Relaxed structures: C2/m BaBiO3(111) on R3m CsGeI3(11-20)

1 cell of BaBiO3(111) on 1 of CsGeI3(11-20), with [1-10] along [1-10-1]; the film is strained by −1.5% and −3.8% in the plane and +2.5% along its normal. The learned potential PET-MAD placed the film on the substrate, for up to three pairs of terminations. DFT then relaxed up to 6 Å on each side of the interface, with the rest of the substrate held and the rest of the film rigid, and the same atoms of each slab alone.

The interface (16 Ba, 16 Bi, 6 Cs, 6 Ge, 18 I and 48 O atoms), relaxed in r2SCAN+rVV10:
110
Lattice="5.9553 0 0 0.2331 8.5009 0 0 0 64" pbc="T T F"
I 3.172 2.799 7.052
Ge 3.184 0.594 8.643
I 5.899 0.033 8.728
Cs 0.163 4.217 9.206
I 3.036 1.965 11.023
I 3.145 6.309 10.957
I 6.019 4.215 13.064
Ge 3.276 4.501 13.064
Cs 6.187 8.499 13.064
I 3.126 6.321 15.13
I 3.01 2.07 15.168
Ge 3.16 0.25 17.233
Cs 6.07 4.248 17.233
I 6.135 8.465 17.233
I 3.01 2.07 19.299
I 3.126 6.321 19.337
I 6.019 4.215 21.403
Ge 3.276 4.501 21.403
Cs 6.187 8.499 21.403
I 3.01 2.07 23.507
I 3.126 6.321 23.469
Ge 3.16 0.25 25.573
Cs 6.07 4.248 25.573
I 6.135 8.465 25.573
I 3.218 6.253 27.644
I 3.035 2.081 27.767
Cs 6.127 8.376 29.219
I 0.286 4.101 30.488
Ge 3.333 4.307 30.719
I 3.063 7.418 31.221
O 3.462 3.917 32.484
O 5.87 8.01 32.813
O 1.692 1.607 33.742
Ba 4.471 1.627 33.694
Bi 1.567 3.792 33.788
Ba 4.667 5.926 33.9
Bi 1.625 8.042 33.89
O 1.619 5.974 34.291
O 3.434 8.106 34.998
O 5.749 3.476 35.258
O 2.814 3.698 35.564
O 0.552 8.269 35.698
O 4.686 5.854 36.618
Bi 4.513 3.807 36.931
Bi 4.644 8.066 36.942
Ba 1.494 1.728 36.959
Ba 1.607 5.902 36.959
O 4.281 1.774 37.291
O 0.23 3.875 38.215
O 2.888 7.712 38.388
O 3.278 4.175 38.631
O 5.937 8.012 38.803
O 1.668 1.629 39.73
Ba 4.466 1.68 40.054
Bi 1.547 3.833 40.087
Ba 4.583 5.986 40.118
Bi 1.664 8.084 40.086
O 1.427 6.038 40.442
O 3.346 8.155 41.368
O 5.771 3.492 41.541
O 0.439 8.456 41.784
O 2.865 3.792 41.957
O 4.784 5.909 42.884
Bi 4.547 3.864 43.24
Ba 1.627 5.961 43.208
Bi 4.663 8.114 43.24
Ba 1.512 1.766 43.271
O 4.31 1.818 43.596
O 0.274 3.935 44.522
O 2.932 7.773 44.694
O 3.322 4.235 44.938
O 5.981 8.072 45.11
O 1.712 1.689 46.037
Ba 4.51 1.741 46.361
Bi 1.591 3.894 46.394
Ba 4.628 6.047 46.425
Bi 1.708 8.144 46.393
O 1.471 6.099 46.749
O 3.39 8.216 47.675
O 5.815 3.552 47.848
O 0.25 0.015 48.091
O 2.909 3.852 48.264
O 4.828 5.97 49.191
Bi 4.591 3.924 49.547
Ba 1.671 6.022 49.514
Bi 4.707 8.174 49.547
Ba 1.556 1.826 49.578
O 4.354 1.878 49.903
O 0.318 3.995 50.829
O 2.977 7.833 51.001
O 3.366 4.296 51.244
O 6.025 8.133 51.417
O 1.737 1.734 52.308
Ba 4.543 1.735 52.65
Bi 1.625 3.939 52.684
Ba 4.651 6.157 52.695
Bi 1.742 8.209 52.72
O 1.578 6.155 53.023
O 5.605 3.771 53.911
O 3.493 8.325 53.995
O 0.245 0.035 54.315
O 2.679 3.836 54.769
O 4.389 6 55.469
Bi 4.564 3.935 55.683
Ba 1.457 6.129 55.759
Ba 1.349 1.823 56.001
Bi 4.39 8.195 55.989
O 4.301 1.92 56.097
O 0.211 4.088 56.9
O 2.548 8.131 56.857

The strained slab of C2/m BaBiO3(111) alone (16 Ba, 16 Bi and 48 O atoms), relaxed in r2SCAN+rVV10:
80
Lattice="5.9553 0 0 0.2331 8.5009 0 0 0 38.4" pbc="T T F"
O 6.046 7.946 7.136
O 3.705 3.894 7.17
O 1.702 1.622 7.983
Bi 1.856 3.845 8.018
Ba 4.67 1.711 8.052
Ba 4.789 5.899 8.282
Bi 1.69 8.097 8.344
O 1.879 6.034 8.584
O 3.57 8.193 9.241
O 5.785 3.51 9.712
O 2.764 3.712 10.009
O 0.631 8.261 10.111
O 4.669 5.886 11.006
Bi 4.51 3.824 11.302
Ba 1.607 5.875 11.323
Bi 4.635 8.093 11.34
Ba 1.482 1.802 11.365
O 4.271 1.796 11.717
O 0.225 3.9 12.6
O 2.883 7.737 12.772
O 3.273 4.2 13.015
O 5.932 8.037 13.188
O 1.663 1.654 14.115
Ba 4.461 1.706 14.439
Bi 1.542 3.858 14.471
Ba 4.578 6.011 14.502
Bi 1.658 8.109 14.471
O 1.422 6.063 14.827
O 3.341 8.18 15.753
O 5.766 3.517 15.926
O 0.434 8.481 16.169
O 2.86 3.817 16.341
O 4.779 5.934 17.268
Bi 4.542 3.889 17.624
Ba 1.622 5.986 17.592
Bi 4.658 8.139 17.625
Ba 1.506 1.791 17.656
O 4.305 1.843 17.98
O 0.269 3.96 18.907
O 2.927 7.798 19.079
O 3.317 4.261 19.322
O 5.976 8.097 19.495
O 1.707 1.714 20.422
Ba 4.505 1.766 20.746
Bi 1.586 3.919 20.778
Ba 4.623 6.072 20.809
Bi 1.703 8.169 20.778
O 1.466 6.124 21.134
O 3.385 8.241 22.06
O 5.81 3.578 22.232
O 0.245 0.04 22.476
O 2.904 3.877 22.648
O 4.823 5.995 23.575
Bi 4.586 3.949 23.931
Ba 1.666 6.047 23.899
Bi 4.702 8.199 23.932
Ba 1.551 1.851 23.962
O 4.349 1.903 24.287
O 0.313 4.021 25.213
O 2.971 7.858 25.386
O 3.361 4.321 25.629
O 6.02 8.158 25.802
O 1.732 1.759 26.693
Ba 4.538 1.76 27.034
Bi 1.619 3.965 27.068
Ba 4.646 6.182 27.08
Bi 1.737 8.234 27.105
O 1.573 6.18 27.407
O 5.6 3.796 28.295
O 3.488 8.35 28.38
O 0.24 0.06 28.7
O 2.673 3.861 29.153
O 4.384 6.025 29.854
Bi 4.558 3.96 30.068
Ba 1.452 6.154 30.143
Ba 1.344 1.848 30.385
Bi 4.385 8.22 30.374
O 4.296 1.945 30.482
O 2.543 8.156 31.242
O 0.205 4.113 31.284

The interface (16 Ba, 16 Bi, 6 Cs, 6 Ge, 18 I and 48 O atoms), relaxed in r2SCAN+rVV10:
110
Lattice="5.9553 0 0 0.2331 8.5009 0 0 0 64" pbc="T T F"
I 3.172 2.799 7.058
Ge 3.184 0.594 8.649
I 5.899 0.033 8.734
Cs 0.163 4.217 9.213
I 3.036 1.965 11.029
I 3.145 6.309 10.964
I 6.019 4.215 13.07
Ge 3.276 4.501 13.07
Cs 6.187 8.499 13.07
I 3.126 6.321 15.136
I 3.01 2.07 15.174
Ge 3.16 0.25 17.24
Cs 6.07 4.248 17.24
I 6.135 8.465 17.24
I 3.01 2.07 19.306
I 3.126 6.321 19.344
I 6.019 4.215 21.41
Ge 3.276 4.501 21.41
Cs 6.187 8.499 21.41
I 3.01 2.07 23.513
I 3.126 6.321 23.475
Ge 3.16 0.25 25.579
Cs 6.07 4.248 25.579
I 6.135 8.465 25.579
I 3.052 2.273 27.446
I 3.272 6.554 28.216
Cs 0.017 0.101 29.292
I 0.148 4.022 29.793
Ge 3.67 4.89 30.588
I 2.923 1.392 31.299
O 4.156 5.66 32.195
O 1.467 5.778 32.626
Bi 5.592 1.471 33.593
Bi 5.706 5.708 33.637
Ba 2.608 3.707 33.826
Ba 2.76 7.65 33.784
O 5.759 3.658 33.949
O 5.536 7.757 34.016
O 1.246 1.412 34.956
O 4.065 5.528 35.142
O 4.275 1.637 35.224
O 1.051 5.72 35.525
O 2.93 7.783 36.53
Ba 5.61 3.603 36.736
Ba 5.741 7.826 36.734
Bi 2.584 1.447 36.768
Bi 2.726 5.752 36.833
O 2.553 3.697 36.986
O 4.409 5.782 38.075
O 0.879 1.119 38.247
O 1.502 6.082 38.49
O 3.928 1.418 38.663
O 5.847 3.536 39.59
Bi 5.61 1.49 39.946
Ba 2.69 3.588 39.914
Bi 5.726 5.74 39.946
Ba 2.808 7.894 39.977
O 5.606 7.945 40.302
O 1.337 1.562 41.228
O 3.995 5.399 41.4
O 4.385 1.862 41.644
O 1.089 5.699 41.816
O 3.008 7.817 42.743
Bi 2.654 1.52 43.099
Ba 5.691 3.673 43.13
Bi 2.771 5.771 43.099
Ba 5.806 7.868 43.067
O 2.534 3.725 43.455
O 4.453 5.842 44.381
O 0.923 1.179 44.554
O 1.546 6.143 44.797
O 3.972 1.479 44.97
O 5.891 3.596 45.897
Ba 2.735 3.648 46.221
Bi 5.654 1.551 46.252
Bi 5.771 5.801 46.253
Ba 2.852 7.954 46.284
O 5.651 8.006 46.608
O 1.381 1.622 47.535
O 4.04 5.46 47.707
O 4.43 1.922 47.95
O 1.133 5.759 48.123
O 3.052 7.877 49.05
Bi 2.699 1.581 49.406
Ba 5.735 3.734 49.437
Bi 2.815 5.831 49.406
Ba 5.851 7.929 49.374
O 2.579 3.786 49.762
O 4.498 5.903 50.688
O 0.968 1.24 50.861
O 1.591 6.203 51.104
O 4.017 1.539 51.276
O 5.877 3.64 52.25
Bi 5.684 1.596 52.531
Ba 2.762 3.676 52.559
Bi 5.793 5.874 52.611
Ba 2.892 8.046 52.562
O 5.725 8.06 52.876
O 1.391 1.637 53.831
O 3.856 5.733 53.829
O 4.361 1.924 54.143
O 0.919 5.934 54.827
O 3.03 8.09 55.247
O 2.528 3.709 55.395
Bi 2.816 5.872 55.644
Bi 2.695 1.645 55.69
Ba 5.829 8.283 55.678
Ba 5.69 3.53 55.805
O 1.011 1.58 56.766
O 4.254 1.668 56.932

The strained slab of C2/m BaBiO3(111) alone (16 Ba, 16 Bi and 48 O atoms), relaxed in r2SCAN+rVV10:
80
Lattice="5.9553 0 0 0.2331 8.5009 0 0 0 38.4" pbc="T T F"
O 4.15 5.649 6.934
O 1.443 5.734 7.109
Ba 2.705 3.791 8.123
Bi 5.58 1.456 8.231
Bi 5.707 5.68 8.162
Ba 2.806 7.547 8.221
O 5.868 3.619 8.51
O 5.636 7.741 8.617
O 1.531 1.393 8.997
O 4.077 5.446 9.749
O 1.095 5.695 10.032
O 4.561 1.585 10.058
O 2.919 7.781 11.019
Bi 2.635 1.457 11.285
Ba 5.664 3.665 11.318
Ba 5.764 7.774 11.306
Bi 2.733 5.737 11.352
O 2.544 3.689 11.627
O 4.397 5.787 12.599
O 0.867 1.124 12.771
O 1.49 6.088 13.015
O 3.916 1.424 13.187
O 5.835 3.541 14.114
Ba 2.678 3.593 14.438
Bi 5.598 1.496 14.47
Bi 5.714 5.746 14.471
Ba 2.795 7.899 14.502
O 5.594 7.951 14.826
O 1.325 1.567 15.752
O 3.983 5.405 15.925
O 4.373 1.867 16.168
O 1.077 5.704 16.341
O 2.996 7.822 17.268
Bi 2.642 1.526 17.624
Bi 2.759 5.776 17.623
Ba 5.794 7.874 17.591
Ba 5.679 3.679 17.655
O 2.522 3.731 17.98
O 4.441 5.848 18.906
O 0.911 1.185 19.078
O 1.534 6.148 19.321
O 3.96 1.484 19.494
O 5.879 3.602 20.421
Ba 2.722 3.654 20.745
Bi 5.642 1.556 20.777
Bi 5.758 5.806 20.777
Ba 2.84 7.959 20.808
O 5.638 8.011 21.133
O 1.369 1.627 22.059
O 4.027 5.465 22.232
O 4.417 1.928 22.475
O 1.121 5.765 22.648
O 3.04 7.883 23.575
Bi 2.686 1.586 23.931
Bi 2.803 5.837 23.93
Ba 5.838 7.934 23.898
Ba 5.723 3.739 23.962
O 2.566 3.791 24.286
O 4.485 5.908 25.213
O 0.955 1.245 25.385
O 1.578 6.209 25.628
O 4.004 1.544 25.801
O 5.865 3.646 26.775
Bi 5.671 1.601 27.056
Ba 2.749 3.681 27.083
Bi 5.78 5.879 27.136
Ba 2.879 8.052 27.086
O 5.712 8.066 27.401
O 1.378 1.642 28.355
O 3.843 5.738 28.353
O 4.349 1.93 28.667
O 0.907 5.939 29.352
O 3.018 8.096 29.771
O 2.516 3.714 29.92
Bi 2.683 1.65 30.215
Bi 2.804 5.878 30.169
Ba 5.816 8.289 30.203
Ba 5.678 3.536 30.329
O 0.999 1.586 31.291
O 4.242 1.673 31.456
